Relaxed structures: I4/mmm In(101) on P63/m Si3N4(10-10)

9 cells of In(101) on 4 of Si3N4(10-10), with [1-3-1] along [0001]; the film is strained by +1.8% and +1.1% in the plane and −2.2% along its normal. The learned potential PET-MAD placed the film on the substrate, for up to three pairs of terminations. DFT then relaxed up to 6 Å on each side of the interface, with the rest of the substrate held and the rest of the film rigid, and the same atoms of each slab alone.

The interface (In45N96Si72), relaxed in r2SCAN+rVV10:
213
Lattice="-5.8054 0 0 -2.9027 -15.1942 0 0 0 44.8" pbc="T T F"
N -6.529 -11.402 6.997
N -3.626 -11.402 6.997
N -6.529 -3.805 6.997
N -3.626 -3.805 6.997
N -6.533 -8.628 7.114
N -3.63 -8.628 7.114
N -3.63 -1.031 7.114
N -0.727 -1.031 7.114
Si -5.082 -7.828 7.176
Si -2.179 -7.828 7.176
Si -5.082 -0.231 7.176
Si -2.179 -0.231 7.176
N -7.983 -13.804 7.298
N -5.08 -13.804 7.298
N -5.08 -6.207 7.298
N -2.178 -6.207 7.298
Si -6.531 -12.862 7.702
Si -3.629 -12.862 7.702
Si -6.531 -5.265 7.702
Si -3.629 -5.265 7.702
Si -6.53 -10.186 8.07
Si -3.628 -10.186 8.07
Si -3.628 -2.588 8.07
Si -0.725 -2.588 8.07
N -5.079 -9.92 9.025
N -2.177 -9.92 9.025
N -5.079 -2.323 9.025
N -2.177 -2.323 9.025
N -6.531 -12.845 9.459
N -3.628 -12.845 9.459
N -6.531 -5.248 9.459
N -3.628 -5.248 9.459
Si -7.982 -12.785 10.402
Si -5.079 -12.785 10.402
Si -5.079 -5.188 10.402
Si -2.177 -5.188 10.402
Si -5.081 -9.795 10.762
Si -2.179 -9.795 10.762
Si -5.081 -2.198 10.762
Si -2.179 -2.198 10.762
N -6.533 -8.961 11.204
N -3.63 -8.961 11.204
N -3.63 -1.364 11.204
N -0.728 -1.364 11.204
N -7.983 -14.179 11.42
N -5.08 -14.179 11.42
N -5.08 -11.391 11.426
N -2.177 -11.391 11.426
N -5.08 -6.582 11.42
N -2.177 -6.582 11.42
N -5.08 -3.794 11.426
N -2.177 -3.794 11.426
Si -6.531 -14.979 11.913
Si -3.628 -14.979 11.913
Si -6.531 -7.382 11.913
Si -3.628 -7.382 11.913
Si -7.982 -11.611 13.149
Si -5.08 -11.611 13.149
Si -5.08 -4.014 13.149
Si -2.177 -4.014 13.149
N -6.531 -12.418 13.648
N -3.628 -12.418 13.648
N -6.531 -7.597 13.627
N -3.628 -7.597 13.627
N -6.531 -4.821 13.648
N -3.628 -4.821 13.648
N -3.628 0 13.627
N -0.726 0 13.627
N -5.08 -10.025 13.849
N -2.177 -10.025 13.849
N -5.08 -2.428 13.849
N -2.177 -2.428 13.849
Si -6.531 -9.189 14.298
Si -3.628 -9.189 14.298
Si -3.628 -1.592 14.298
Si -0.726 -1.592 14.298
Si -6.531 -13.817 14.671
Si -3.628 -13.817 14.671
Si -6.531 -6.22 14.671
Si -3.628 -6.22 14.671
N -7.983 -13.788 15.619
N -5.08 -13.788 15.619
N -5.08 -6.191 15.619
N -2.177 -6.191 15.619
N -6.531 -9.003 16.021
N -3.628 -9.003 16.021
N -3.628 -1.406 16.021
N -0.726 -1.406 16.021
Si -5.08 -8.974 16.97
Si -2.177 -8.974 16.97
Si -5.08 -1.377 16.97
Si -2.177 -1.377 16.97
Si -7.982 -13.602 17.343
Si -5.08 -13.602 17.343
Si -5.08 -6.005 17.343
Si -2.177 -6.005 17.343
N -6.531 -12.766 17.792
N -3.628 -12.766 17.792
N -6.531 -5.169 17.792
N -3.628 -5.169 17.792
N -5.08 -10.373 17.993
N -2.177 -10.373 17.993
N -5.08 -7.597 18.013
N -2.177 -7.597 18.013
N -5.08 -2.776 17.993
N -2.177 -2.776 17.993
N -5.08 0 18.013
N -2.177 0 18.013
Si -6.531 -11.18 18.492
Si -3.628 -11.18 18.492
Si -3.628 -3.583 18.492
Si -0.726 -3.583 18.492
Si -5.08 -7.812 19.728
Si -2.177 -7.812 19.728
Si -5.08 -0.215 19.728
Si -2.177 -0.215 19.728
N -6.53 -11.392 20.207
N -3.627 -11.389 20.208
N -6.531 -8.617 20.232
N -3.628 -8.617 20.235
N -3.627 -3.793 20.211
N -0.725 -3.797 20.209
N -3.628 -1.02 20.234
N -0.726 -1.022 20.23
N -7.981 -13.819 20.405
N -5.079 -13.819 20.405
N -5.076 -6.222 20.411
N -2.175 -6.222 20.41
Si -6.53 -12.989 20.864
Si -3.627 -12.989 20.858
Si -6.528 -5.396 20.868
Si -3.625 -5.392 20.87
Si -6.529 -10.017 21.256
Si -3.626 -10.016 21.262
Si -3.627 -2.417 21.258
Si -0.726 -2.42 21.252
N -5.081 -9.987 22.212
N -2.171 -9.987 22.214
N -5.084 -2.381 22.208
N -2.171 -2.386 22.212
N -6.529 -12.831 22.584
N -3.626 -12.835 22.577
N -6.525 -5.25 22.591
N -3.621 -5.231 22.593
Si -7.986 -12.823 23.528
Si -5.072 -12.821 23.528
Si -5.075 -5.232 23.541
Si -2.168 -5.229 23.545
Si -5.074 -2.328 23.941
Si -2.183 -2.334 23.948
Si -5.089 -9.936 23.951
Si -2.159 -9.938 23.953
N -7.976 -14.311 24.448
N -5.078 -14.309 24.443
N -3.624 -9.129 24.445
N -3.628 -1.514 24.427
N -6.526 -9.087 24.462
N -5.052 -6.707 24.476
N -2.174 -6.704 24.478
N -0.725 -1.518 24.506
N -7.978 -11.512 24.622
N -5.082 -11.51 24.621
N -5.084 -3.9 24.612
N -2.175 -3.905 24.627
Si -6.525 -15.084 25.008
Si -3.612 -7.497 25.043
Si -3.627 -15.049 25.055
Si -6.518 -7.453 25.054
In -6.548 -12.112 26.376
In -3.664 -4.304 26.446
In -0.726 -3.62 26.419
In -3.647 -11.287 26.494
In -3.572 -14.273 27.605
In -6.427 -6.421 27.571
In -3.611 -0.142 27.635
In -3.414 -7.944 27.664
In -6.3 -9.531 27.762
In -2.338 -2.693 28.895
In -8.045 -12.72 29.856
In -2.519 -5.699 29.914
In -5.454 -1.236 29.902
In -5.342 -4.3 29.966
In -5.236 -11.221 30.082
In -2.551 -9.569 30.082
In -5.365 -7.639 30.142
In -5.26 -14.409 30.156
In -7.342 -14.399 32.63
In -4.439 -12.71 32.63
In -7.342 -11.022 32.63
In -4.439 -9.334 32.63
In -1.536 -7.646 32.63
In -4.439 -5.957 32.63
In -1.536 -4.269 32.63
In -4.439 -2.581 32.63
In -1.536 -0.893 32.63
In -3.482 -14.393 35.195
In -6.384 -12.705 35.195
In -3.482 -11.017 35.195
In -6.384 -9.329 35.195
In -3.482 -7.641 35.195
In -6.384 -5.952 35.195
In -3.482 -4.264 35.195
In -0.579 -2.576 35.195
In -3.482 -0.888 35.195
In -5.426 -14.377 37.852
In -2.523 -12.689 37.852
In -5.426 -11.001 37.852
In -2.523 -9.313 37.852
In -5.426 -7.625 37.852
In -2.523 -5.936 37.852
In -5.426 -4.248 37.852
In -2.523 -2.56 37.852
In -5.426 -0.872 37.852

The strained slab of I4/mmm In(101) alone (In45), relaxed in r2SCAN+rVV10:
45
Lattice="-5.8054 0 0 -2.9027 -15.1942 0 0 0 24" pbc="T T F"
In -3.341 -14.476 6.737
In -6.242 -12.793 6.736
In -3.335 -11.102 6.738
In -6.234 -9.412 6.742
In -3.33 -7.723 6.736
In -6.236 -6.031 6.736
In -3.335 -4.345 6.737
In -6.243 -2.655 6.74
In -3.342 -0.969 6.739
In -5.283 -14.561 9.42
In -8.185 -12.871 9.419
In -5.282 -11.185 9.419
In -2.379 -9.494 9.42
In -5.281 -7.805 9.419
In -2.38 -6.118 9.419
In -5.284 -4.429 9.419
In -2.382 -2.743 9.421
In -5.285 -1.051 9.42
In -7.248 -14.481 11.996
In -4.345 -12.793 11.996
In -7.248 -11.105 11.996
In -4.345 -9.417 11.996
In -7.248 -7.728 11.996
In -4.345 -6.04 11.996
In -1.442 -4.352 11.996
In -4.345 -2.664 11.996
In -1.442 -0.976 11.996
In -3.388 -14.476 14.561
In -6.29 -12.788 14.561
In -3.388 -11.1 14.561
In -6.29 -9.412 14.561
In -3.388 -7.723 14.561
In -6.29 -6.035 14.561
In -3.388 -4.347 14.561
In -6.29 -2.659 14.561
In -3.388 -0.97 14.561
In -5.332 -14.46 17.218
In -8.234 -12.772 17.218
In -5.332 -11.084 17.218
In -2.429 -9.396 17.218
In -5.332 -7.707 17.218
In -2.429 -6.019 17.218
In -5.332 -4.331 17.218
In -2.429 -2.643 17.218
In -5.332 -0.954 17.218
